Relaxed structures from a DFT study of B on Ge's site next to P on Ge's site in SiGe (F-43m); an ordered alloy

They can include metastable forms, forms that only their symmetry keeps from distorting, and reference structures, such as a clean host or a free molecule. Many lattices were held, and may come from another functional. Learned potentials proposed many of the starting structures, and made any amorphous part.

A supercell with the defect (1 B, 106 Ge, 1 P and 108 Si atoms), relaxed in r2SCAN:
216
Lattice="-0.0001 0 -16.6403 16.6402 0 0.0001 0 -16.6402 0" pbc="T T T"
Ge 2.767 -13.871 -16.636
Ge 8.346 -13.886 -16.614
Ge 13.846 -13.938 -16.595
Ge 5.557 -11.106 -16.636
Ge 11.098 -11.099 -16.635
Ge 16.63 -11.107 -16.636
Ge 2.772 -8.319 -16.636
Ge 8.323 -8.321 -16.637
Ge 13.868 -8.321 -16.636
Ge 5.555 -5.535 -16.638
Ge 11.098 -5.547 -16.636
Ge 16.628 -5.529 -16.634
Ge 2.764 -2.77 -16.636
Ge 13.872 -2.703 -16.555
Ge 5.542 -0.001 -16.637
P 11.153 0 -16.581
Ge 16.579 -0.016 -16.574
Si 1.369 -15.253 -15.254
Si 4.156 -12.484 -15.253
Si 1.38 -9.714 -15.253
Si 6.942 -9.715 -15.25
Si 4.155 -6.918 -15.251
Si 9.71 -6.932 -15.252
Si 15.251 -6.929 -15.251
Si 12.481 -4.155 -15.253
Si 4.152 -1.384 -15.25
Si 9.758 -1.363 -15.28
Si 6.93 -15.256 -15.249
Si 9.745 -12.507 -15.241
Si 15.245 -12.509 -15.249
Si 12.484 -9.71 -15.25
Si 1.348 -4.12 -15.246
Si 6.951 -4.142 -15.249
Si 12.641 -15.444 -15.093
Si 15.078 -1.206 -15.074
Ge 8.35 -16.621 -13.879
Ge 5.544 -13.867 -13.863
Ge 11.139 -13.938 -13.887
Ge 16.576 -13.935 -13.853
Ge 2.752 -11.115 -13.865
Ge 8.337 -11.11 -13.865
Ge 13.867 -11.107 -13.867
Ge 5.546 -8.32 -13.867
Ge 11.098 -8.321 -13.866
Ge 16.638 -8.322 -13.866
Ge 2.753 -5.525 -13.87
Ge 8.342 -5.527 -13.866
Ge 13.872 -5.539 -13.862
Ge 5.548 -2.769 -13.868
Ge 11.179 -2.703 -13.862
Ge 16.578 -2.711 -13.88
Ge 2.76 0 -13.866
B 13.845 -0.016 -13.889
Si 15.055 -15.429 -12.679
Si 12.66 -1.206 -12.656
Si 4.153 -15.257 -12.484
Si 9.725 -15.251 -12.468
Si 1.347 -12.519 -12.49
Si 6.935 -12.482 -12.479
Si 12.485 -12.509 -12.489
Si 4.149 -9.715 -12.484
Si 9.711 -9.71 -12.48
Si 15.251 -9.713 -12.483
Si 1.383 -6.929 -12.482
Si 6.942 -6.923 -12.484
Si 12.483 -6.929 -12.483
Si 4.157 -4.154 -12.482
Si 9.739 -4.111 -12.501
Si 15.255 -4.142 -12.478
Si 1.367 -1.386 -12.481
Si 6.954 -1.387 -12.497
Ge 16.565 -16.626 -11.169
Ge 13.881 -13.935 -11.158
Ge 13.854 -2.711 -11.156
Ge 11.16 -0.016 -11.154
Ge 2.764 -13.872 -11.097
Ge 8.324 -13.868 -11.093
Ge 5.545 -11.096 -11.095
Ge 11.097 -11.107 -11.104
Ge 16.637 -11.104 -11.097
Ge 2.77 -8.321 -11.097
Ge 8.324 -8.319 -11.096
Ge 13.867 -8.322 -11.096
Ge 5.547 -5.543 -11.097
Ge 11.1 -5.529 -11.105
Ge 16.637 -5.542 -11.096
Ge 2.767 -2.768 -11.098
Ge 8.332 -2.769 -11.097
Ge 5.556 0.001 -11.106
Si 1.342 -15.262 -9.752
Si 6.937 -15.254 -9.711
Si 12.479 -15.253 -9.724
Si 4.154 -12.484 -9.711
Si 9.708 -12.481 -9.707
Si 15.244 -12.519 -9.746
Si 1.382 -9.711 -9.712
Si 6.933 -9.706 -9.709
Si 12.48 -9.714 -9.714
Si 4.159 -6.933 -9.71
Si 9.712 -6.924 -9.716
Si 15.252 -6.929 -9.71
Si 1.386 -4.157 -9.708
Si 6.937 -4.155 -9.712
Si 12.488 -4.12 -9.746
Si 4.16 -1.384 -9.716
Si 9.745 -1.378 -9.744
Si 15.253 -1.386 -9.727
Ge 2.751 -16.638 -8.342
Ge 5.546 -13.871 -8.322
Ge 11.098 -13.871 -8.326
Ge 16.637 -13.872 -8.33
Ge 2.772 -11.095 -8.322
Ge 8.323 -11.095 -8.32
Ge 13.869 -11.115 -8.341
Ge 5.547 -8.32 -8.322
Ge 11.098 -8.319 -8.321
Ge 16.637 -8.321 -8.323
Ge 2.772 -5.545 -8.322
Ge 8.323 -5.545 -8.323
Ge 13.864 -5.525 -8.34
Ge 5.547 -2.77 -8.323
Ge 11.098 -2.77 -8.329
Ge 16.635 -2.768 -8.326
Ge 8.341 -0.003 -8.341
Ge 13.867 0 -8.333
Si 4.153 -15.257 -6.94
Si 9.71 -15.254 -6.94
Si 15.25 -15.257 -6.94
Si 1.383 -12.484 -6.939
Si 6.933 -12.482 -6.933
Si 12.48 -12.484 -6.938
Si 4.159 -9.707 -6.935
Si 9.709 -9.711 -6.929
Si 15.25 -9.715 -6.944
Si 1.384 -6.933 -6.934
Si 6.934 -6.933 -6.935
Si 12.483 -6.918 -6.938
Si 4.159 -4.157 -6.935
Si 9.712 -4.155 -6.939
Si 15.252 -4.154 -6.937
Si 1.377 -1.384 -6.934
Si 6.943 -1.382 -6.944
Si 12.484 -1.384 -6.941
Ge 8.319 -2.774 -5.551
Ge 11.097 0 -5.551
Ge 2.771 -13.871 -5.547
Ge 8.325 -13.871 -5.546
Ge 13.871 -13.867 -5.549
Ge -0.002 -11.095 -5.549
Ge 5.547 -11.095 -5.546
Ge 11.098 -11.106 -5.537
Ge 2.772 -8.32 -5.547
Ge 8.323 -8.321 -5.546
Ge 13.867 -8.319 -5.547
Ge 5.545 -5.547 -5.548
Ge 11.096 -5.535 -5.538
Ge 16.637 -5.543 -5.546
Ge 2.77 -2.77 -5.547
Ge 13.866 -2.769 -5.546
Ge 5.554 -0.002 -5.54
Ge 16.628 0.001 -5.537
Si 1.383 -15.254 -4.157
Si 12.485 -15.256 -4.164
Si 4.161 -12.482 -4.16
Si 15.255 -12.482 -4.158
Si 1.385 -9.706 -4.16
Si 6.935 -9.708 -4.159
Si 12.483 -9.715 -4.151
Si 4.158 -6.933 -4.159
Si 9.71 -6.934 -4.16
Si 15.25 -6.923 -4.151
Si 1.381 -4.155 -4.156
Si 6.932 -4.159 -4.162
Si 4.149 -1.382 -4.151
Si 9.71 -1.387 -4.167
Si 6.954 -15.252 -4.14
Si 9.708 -12.499 -4.141
Si 12.485 -4.142 -4.143
Si 15.237 -1.387 -4.14
Ge 0.001 -13.868 -2.77
Ge 5.548 -13.871 -2.769
Ge 2.774 -11.095 -2.771
Ge 8.324 -11.096 -2.77
Ge 13.869 -11.11 -2.756
Ge 5.547 -8.321 -2.771
Ge 11.097 -8.321 -2.771
Ge 16.638 -8.319 -2.77
Ge 2.771 -5.545 -2.77
Ge 8.318 -5.55 -2.776
Ge 13.868 -5.527 -2.751
Ge 5.542 -2.774 -2.774
Ge 11.08 -2.757 -2.753
Ge 16.637 -2.769 -2.761
Ge 2.752 -0.003 -2.752
Ge 13.855 -16.621 -2.744
Ge 11.12 -13.886 -2.748
Ge 8.352 -0.019 -2.742
Si 4.154 -15.254 -1.383
Si 15.266 -15.251 -1.369
Si 1.386 -12.48 -1.385
Si 6.952 -12.499 -1.386
Si 4.165 -9.711 -1.384
Si 9.711 -9.709 -1.383
Si 15.253 -9.709 -1.382
Si 1.378 -6.924 -1.382
Si 6.933 -6.933 -1.384
Si 12.482 -6.932 -1.383
Si 4.155 -4.155 -1.382
Si 9.707 -4.169 -1.387
Si 15.233 -4.111 -1.354
Si 6.926 -1.387 -1.384
Si 9.772 -15.294 -1.321
Si 12.493 -12.507 -1.349
Si 1.35 -1.378 -1.348
Si 12.454 -1.363 -1.336
Ge 8.34 -2.757 -0.013

A supercell with the defect (107 Ge, 1 P and 108 Si atoms, charge +1), relaxed in r2SCAN:
216
Lattice="-0.0001 0 -16.6403 16.6402 0 0.0001 0 -16.6402 0" pbc="T T T"
Ge 8.33 -13.877 -16.621
Ge 13.857 -2.763 -16.62
Si 1.388 -15.253 -15.254
Si 6.923 -15.252 -15.253
Si 12.453 -15.281 -15.28
Si 4.159 -12.48 -15.255
Si 9.705 -12.47 -15.253
Si 1.383 -9.711 -15.254
Si 6.933 -9.706 -15.255
Si 12.48 -9.705 -15.253
Si 4.164 -6.929 -15.254
Si 9.706 -6.935 -15.253
Si 15.254 -6.934 -15.254
Si 1.387 -4.16 -15.254
Si 12.481 -4.171 -15.252
Si 4.158 -1.387 -15.254
Si 9.735 -1.36 -15.28
Si 15.264 -1.388 -15.252
Si 15.241 -12.493 -15.249
Si 6.946 -4.147 -15.249
Ge 8.331 -16.621 -13.878
Ge 0.001 -13.869 -13.869
Ge 5.544 -13.864 -13.864
Ge 11.074 -13.878 -13.878
Ge 2.773 -11.094 -13.867
Ge 8.317 -11.091 -13.864
Ge 13.865 -11.094 -13.868
Ge 0.001 -8.322 -13.867
Ge 5.547 -8.32 -13.867
Ge 11.094 -8.321 -13.866
Ge 13.871 -5.551 -13.863
Ge 2.775 -5.548 -13.867
Ge 8.323 -5.547 -13.869
Ge 0.004 -2.777 -13.863
Ge 5.548 -2.772 -13.869
Ge 11.114 -2.763 -13.877
Ge 2.774 -0.001 -13.866
Ge 13.857 -0.02 -13.877
Si 4.159 -15.254 -12.48
Si 9.705 -15.252 -12.471
Si 15.241 -15.249 -12.493
Si 1.386 -12.48 -12.481
Si 6.931 -12.478 -12.479
Si 12.484 -12.493 -12.493
Si 4.159 -9.706 -12.481
Si 9.707 -9.706 -12.48
Si 15.253 -9.708 -12.48
Si 1.387 -6.934 -12.48
Si 6.933 -6.932 -12.481
Si 12.48 -6.934 -12.48
Si 4.161 -4.16 -12.48
Si 15.255 -4.162 -12.478
Si 9.702 -4.148 -12.492
Si 1.387 -1.386 -12.48
Si 6.946 -1.391 -12.493
Si 12.481 -1.388 -12.469
Ge 2.773 -13.868 -11.093
Ge 8.317 -13.864 -11.09
Ge 13.865 -13.869 -11.093
Ge 0.001 -11.094 -11.093
Ge 5.545 -11.092 -11.091
Ge 11.093 -11.101 -11.101
Ge 2.774 -8.321 -11.093
Ge 8.321 -8.32 -11.093
Ge 13.867 -8.322 -11.092
Ge 0.002 -5.549 -11.091
Ge 5.547 -5.547 -11.093
Ge 11.095 -5.54 -11.1
Ge 2.775 -2.774 -11.092
Ge 8.323 -2.772 -11.093
Ge 13.871 -2.777 -11.089
Ge 5.555 0 -11.101
Ge 11.094 0 -11.088
Ge 16.633 -0.002 -11.101
Si 1.382 -15.253 -9.711
Si 6.933 -15.254 -9.707
Si 12.48 -15.253 -9.705
Si 4.159 -12.48 -9.707
Si 9.707 -12.48 -9.707
Si 15.253 -12.48 -9.708
Si 1.386 -9.706 -9.707
Si 6.933 -9.706 -9.707
Si 12.479 -9.711 -9.711
Si 4.16 -6.933 -9.707
Si 9.706 -6.929 -9.711
Si 15.253 -6.934 -9.706
Si 1.387 -4.16 -9.706
Si 6.933 -4.16 -9.708
Si 12.48 -4.16 -9.706
Si 4.164 -1.386 -9.711
Si 9.706 -1.387 -9.705
Si 15.254 -1.386 -9.706
Ge 0 -13.868 -8.32
Ge 5.547 -13.868 -8.319
Ge 11.094 -13.866 -8.32
Ge 2.774 -11.094 -8.32
Ge 8.321 -11.093 -8.319
Ge 13.866 -11.094 -8.32
Ge 0.001 -8.321 -8.319
Ge 5.547 -8.32 -8.32
Ge 11.094 -8.32 -8.32
Ge 2.774 -5.548 -8.319
Ge 8.321 -5.547 -8.32
Ge 13.867 -5.548 -8.318
Ge 0.001 -2.774 -8.318
Ge 5.547 -2.773 -8.32
Ge 11.094 -2.775 -8.319
Ge 2.774 -0.001 -8.32
Ge 8.32 0 -8.32
Ge 13.868 -0.001 -8.319
Si 4.163 -15.253 -6.93
Si 9.706 -15.252 -6.936
Si 15.253 -15.254 -6.934
Si 1.387 -12.48 -6.935
Si 6.933 -12.479 -6.934
Si 12.479 -12.48 -6.934
Si 4.159 -9.706 -6.934
Si 9.706 -9.71 -6.93
Si 15.253 -9.706 -6.934
Si 1.386 -6.933 -6.934
Si 6.933 -6.934 -6.935
Si 12.479 -6.929 -6.93
Si 4.159 -4.159 -6.934
Si 9.707 -4.16 -6.934
Si 15.253 -4.16 -6.932
Si 1.383 -1.386 -6.93
Si 6.933 -1.386 -6.934
Si 12.48 -1.387 -6.935
Ge 11.093 0 -5.552
Ge 2.774 -13.868 -5.547
Ge 8.322 -13.868 -5.547
Ge 13.87 -13.864 -5.549
Ge 0.002 -11.092 -5.548
Ge 5.546 -11.093 -5.547
Ge 11.094 -11.101 -5.539
Ge 2.774 -8.32 -5.547
Ge 8.321 -8.321 -5.547
Ge 13.866 -8.32 -5.546
Ge 0.001 -5.547 -5.546
Ge 5.545 -5.549 -5.548
Ge 11.093 -5.539 -5.539
Ge 2.773 -2.773 -5.546
Ge 8.317 -2.776 -5.549
Ge 13.865 -2.772 -5.546
Ge 5.554 -0.001 -5.539
Ge 16.633 0 -5.539
Si 1.386 -15.254 -4.161
Si 12.48 -15.252 -4.17
Si 4.16 -12.479 -4.161
Si 15.255 -12.478 -4.162
Si 1.387 -9.706 -4.16
Si 6.933 -9.707 -4.161
Si 12.479 -9.706 -4.16
Si 4.159 -6.934 -4.16
Si 9.707 -6.933 -4.161
Si 15.253 -6.933 -4.16
Si 1.386 -4.16 -4.16
Si 6.932 -4.161 -4.162
Si 4.159 -1.386 -4.16
Si 9.705 -1.387 -4.17
Si 6.944 -15.248 -4.149
Si 9.701 -12.491 -4.149
Si 12.484 -4.147 -4.147
Si 15.241 -1.391 -4.147
Ge 13.855 -16.621 -2.762
Ge 0.003 -13.864 -2.776
Ge 5.546 -13.868 -2.772
Ge 11.112 -13.877 -2.763
Ge 2.774 -11.093 -2.773
Ge 8.322 -11.093 -2.772
Ge 13.87 -11.091 -2.776
Ge 0.001 -8.32 -2.772
Ge 5.547 -8.321 -2.772
Ge 11.094 -8.32 -2.774
Ge 2.773 -5.547 -2.772
Ge 8.318 -5.55 -2.776
Ge 13.865 -5.547 -2.771
Ge 0 -2.771 -2.771
Ge 5.544 -2.776 -2.776
Ge 11.074 -2.762 -2.762
Ge 2.773 0 -2.774
Ge 8.33 -0.019 -2.763
Si 4.157 -15.252 -1.388
Si 9.733 -15.279 -1.361
Si 15.263 -15.252 -1.388
Si 1.387 -12.479 -1.387
Si 6.944 -12.491 -1.392
Si 12.48 -12.47 -1.388
Si 4.163 -9.71 -1.387
Si 9.706 -9.704 -1.388
Si 15.253 -9.706 -1.386
Si 1.383 -6.929 -1.387
Si 6.933 -6.933 -1.387
Si 12.48 -6.935 -1.387
Si 4.159 -4.16 -1.386
Si 9.706 -4.17 -1.388
Si 15.241 -4.148 -1.391
Si 1.388 -1.387 -1.387
Si 6.923 -1.387 -1.388
Si 12.454 -1.36 -1.359
Ge 2.773 -13.866 0
Ge 13.855 -13.878 -0.019
Ge 5.554 -11.101 0.001
Ge 11.093 -11.089 0
Ge 16.633 -11.101 0
Ge 2.774 -8.32 0.001
Ge 8.32 -8.32 0
Ge 13.868 -8.321 0.001
Ge 11.094 -5.552 0.001
Ge 5.555 -5.54 0
Ge 16.633 -5.54 0.002
Ge 2.774 -2.775 0.001
Ge 8.332 -2.762 -0.019
Ge 0.005 0 0.001
Ge 5.542 0 0
P 11.093 0.001 -0.001
